Relaxed crystal structures

Ir3Ge2 (Cmcm), relaxed in r2SCAN:
{"group": "Cmcm", "cell": {"a": 3.032, "b": 12.616, "c": 7.791}, "sites": [["Ir", "4c", 0, 0.4633, 0.25], ["Ir", "8f", 0, 0.3442, 0.5642], ["Ge", "4a", 0, 0, 0], ["Ge", "4c", 0, 0.2689, 0.25]]}

Ir4Ge3B (Pm), relaxed in r2SCAN:
{"group": "Pm", "cell": {"a": 5.713, "b": 3.009, "c": 6.667, "beta": 87.09}, "sites": [["Ir", "1a", 0.015, 0, 0.22], ["Ir", "1b", 0.5296, 0.5, 0.7529], ["Ir", "1b", 0.0536, 0.5, 0.7879], ["Ir", "1a", 0.4975, 0, 0.3706], ["B", "1a", 0.2622, 0, 0.625], ["Ge", "1b", 0.3402, 0.5, 0.1067], ["Ge", "1b", 0.8476, 0.5, 0.4789], ["Ge", "1a", 0.7327, 0, 0.9751]]}

Ir5Ge (C2/m), relaxed in r2SCAN:
{"group": "C2/m", "cell": {"a": 4.723, "b": 8.199, "c": 4.687, "beta": 109.66}, "sites": [["Ge", "2a", 0, 0, 0], ["Ir", "4g", 0, 0.3324, 0], ["Ir", "2d", 0, 0.5, 0.5], ["Ir", "4h", 0, 0.1661, 0.5]]}

Ir2GeSi (Pmn21), relaxed in r2SCAN:
{"group": "Pmn2_1", "cell": {"a": 3.446, "b": 5.562, "c": 6.223}, "sites": [["Ir", "2a", 0, 0.758, 0.2], ["Ir", "2a", 0, 0.2438, 0.2875], ["Si", "2a", 0, 0.9365, 0.5681], ["Ge", "2a", 0, 0.437, 0.9224]]}

Ir8Ge7B (Pm), relaxed in r2SCAN:
{"group": "Pm", "cell": {"a": 5.585, "b": 7.153, "c": 6.104, "beta": 89.29}, "sites": [["Ir", "1a", 0.0563, 0, 0.3529], ["Ir", "1b", 0.005, 0.5, 0.2], ["Ir", "2c", 0.5335, 0.2209, 0.7431], ["Ir", "2c", 0.0447, 0.2073, 0.7835], ["Ir", "1a", 0.5394, 0, 0.3425], ["Ir", "1b", 0.4962, 0.5, 0.3127], ["B", "1a", 0.2802, 0, 0.6325], ["Ge", "1b", 0.2304, 0.5, 0.6324], ["Ge", "2c", 0.3151, 0.2358, 0.113], ["Ge", "2c", 0.8134, 0.271, 0.4374], ["Ge", "1a", 0.7511, 0, 0.9857], ["Ge", "1b", 0.6996, 0.5, 0.9232]]}

Ir8Ge7B (Pm), relaxed in r2SCAN:
{"group": "Pm", "cell": {"a": 5.677, "b": 3.198, "c": 13.12, "beta": 88.34}, "sites": [["Ir", "1a", 0.015, 0, 0.112], ["Ir", "1b", 0.5467, 0.5, 0.3698], ["Ir", "1b", 0.0722, 0.5, 0.3961], ["Ir", "1a", 0.5033, 0, 0.1816], ["B", "1a", 0.2698, 0, 0.3139], ["Ge", "1b", 0.3328, 0.5, 0.0557], ["Ge", "1b", 0.8627, 0.5, 0.2366], ["Ge", "1a", 0.7529, 0, 0.4811], ["Ir", "1a", 0.047, 0, 0.6161], ["Ir", "1b", 0.534, 0.5, 0.8753], ["Ir", "1b", 0.034, 0.5, 0.9101], ["Ir", "1a", 0.5455, 0, 0.6632], ["Ge", "1a", 0.2329, 0, 0.7958], ["Ge", "1b", 0.3566, 0.5, 0.5443], ["Ge", "1b", 0.8469, 0.5, 0.7372], ["Ge", "1a", 0.7153, 0, 0.9898]]}

Ir3Ge2 (P-3m1), relaxed in r2SCAN:
{"group": "P-3m1", "cell": {"a": 4.078, "c": 5.316}, "sites": [["Ir", "1a", 0, 0, 0], ["Ir", "2d", "1/3", "2/3", 0.6744], ["Ge", "2d", "1/3", "2/3", 0.21]]}

Ir6Ge2B (P-62m), relaxed in r2SCAN:
{"group": "P-62m", "cell": {"a": 7.101, "c": 2.765}, "sites": [["Ir", "3f", 0.236, 0, 0], ["Ir", "3g", 0.6021, 0, 0.5], ["Ge", "2c", "1/3", "2/3", 0], ["B", "1b", 0, 0, 0.5]]}

Ir16Ge19B (P1), relaxed in r2SCAN:
{"group": "P1", "cell": {"a": 5.603, "b": 5.646, "c": 18.223, "alpha": 90.8, "beta": 90.08, "gamma": 89.63}, "sites": [["Ir", "1a", 0, 0, 0], ["Ir", "1a", 0.0085, 0.0113, 0.2458], ["Ir", "1a", 0.0097, 0.0221, 0.4887], ["Ir", "1a", 0.0158, 0.0464, 0.7557], ["Ir", "1a", 0.5045, 0.0091, 0.0503], ["Ir", "1a", 0.5091, 0.0148, 0.3187], ["Ir", "1a", 0.5106, 0.0245, 0.5563], ["Ir", "1a", 0.4849, 0.0336, 0.8214], ["Ir", "1a", 0.508, 0.5072, 0.1302], ["Ir", "1a", 0.5089, 0.5165, 0.3599], ["Ir", "1a", 0.5104, 0.5301, 0.6341], ["Ir", "1a", 0.4922, 0.5162, 0.8603], ["Ir", "1a", 0.0082, 0.5085, 0.1706], ["Ir", "1a", 0.0094, 0.5201, 0.442], ["Ir", "1a", 0.0086, 0.5306, 0.6714], ["Ir", "1a", 0.0195, 0.4895, 0.9308], ["Ge", "1a", 0.21, 0.3515, 0.0456], ["Ge", "1a", 0.8076, 0.6539, 0.047], ["Ge", "1a", 0.3386, 0.8257, 0.9385], ["Ge", "1a", 0.67, 0.2127, 0.94], ["Ge", "1a", 0.1973, 0.6948, 0.5545], ["Ge", "1a", 0.8209, 0.3561, 0.5539], ["Ge", "1a", 0.359, 0.2243, 0.4436], ["Ge", "1a", 0.66, 0.8162, 0.4434], ["B", "1a", 0.1779, 0.2665, 0.8458], ["Ge", "1a", 0.8574, 0.811, 0.8579], ["Ge", "1a", 0.2304, 0.8614, 0.139], ["Ge", "1a", 0.7918, 0.1521, 0.1374], ["Ge", "1a", 0.1543, 0.8008, 0.3547], ["Ge", "1a", 0.8638, 0.2339, 0.3541], ["Ge", "1a", 0.2622, 0.1771, 0.6544], ["Ge", "1a", 0.7657, 0.8871, 0.6544], ["Ge", "1a", 0.3299, 0.3335, 0.2452], ["Ge", "1a", 0.688, 0.6895, 0.2454], ["Ge", "1a", 0.319, 0.7012, 0.7499], ["Ge", "1a", 0.6975, 0.3584, 0.7509]]}
